Relaxed crystal structures

Ac2O3 (P-3m1), relaxed in r2SCAN+rVV10:
{"group": "P-3m1", "cell": {"a": 4.088, "c": 6.269}, "sites": [["Ac", "2d", "1/3", "2/3", 0.2443], ["O", "2d", "1/3", "2/3", 0.6451], ["O", "1a", 0, 0, 0]]}

Ac2O3 (Ia-3), relaxed in r2SCAN+rVV10:
{"group": "Ia-3", "cell": {"a": 11.782}, "sites": [["Ac", "8b", 0.25, 0.25, 0.25], ["Ac", "24d", 0.9725, 0, 0.25], ["O", "48e", 0.3886, 0.147, 0.3783]]}

La2O3 (P63mc), relaxed in r2SCAN+rVV10:
{"group": "P6_3mc", "cell": {"a": 3.859, "c": 12.669}, "sites": [["La", "2b", "1/3", "2/3", 0.136], ["La", "2a", 0, 0, 0.3775], ["O", "2a", 0, 0, 0.0804], ["O", "2b", "1/3", "2/3", 0.7518], ["O", "2b", "1/3", "2/3", 0.4265]]}

Y2S3 (Fddd), relaxed in r2SCAN+rVV10:
{"group": "Fddd", "origin": 2, "cell": {"a": 11.044, "b": 7.916, "c": 23.508}, "sites": [["Y", "16g", 0.125, 0.125, 0.0401], ["Y", "16g", 0.125, 0.125, 0.3795], ["S", "16f", 0.125, 0.3609, 0.125], ["S", "32h", 0.1201, 0.387, 0.4549]]}

La2O3 (R-3c), relaxed in r2SCAN+rVV10:
{"group": "R-3c", "cell": {"a": 6.242, "c": 15.465}, "sites": [["La", "12c", 0, 0, 0.3634], ["O", "18e", 0.2849, 0, 0.25]]}

Ac2O3 (Pnma), relaxed in r2SCAN+rVV10:
{"group": "Pnma", "cell": {"a": 9.743, "b": 3.703, "c": 9.748}, "sites": [["Ac", "4c", 0.0054, 0.25, 0.1856], ["Ac", "4c", 0.187, 0.25, 0.5109], ["O", "4c", 0.1101, 0.25, 0.9434], ["O", "4c", 0.2781, 0.25, 0.1851], ["O", "4c", 0.4571, 0.25, 0.8756]]}

Ac2O3 (P21/m), relaxed in r2SCAN+rVV10:
{"group": "P2_1/m", "cell": {"a": 9.882, "b": 3.701, "c": 9.68, "beta": 93.4}, "sites": [["Ac", "2e", 0.0293, 0.25, 0.1838], ["Ac", "2e", 0.4827, 0.25, 0.3145], ["Ac", "2e", 0.1846, 0.25, 0.5423], ["Ac", "2e", 0.6882, 0.25, 1.0204], ["O", "2e", 0.0979, 0.25, 0.933], ["O", "2e", 0.621, 0.25, 0.548], ["O", "2e", 0.2809, 0.25, 0.16], ["O", "2e", 0.7758, 0.25, 0.2908], ["O", "2e", 0.4627, 0.25, 0.867], ["O", "2e", 0.9504, 0.25, 0.6193]]}
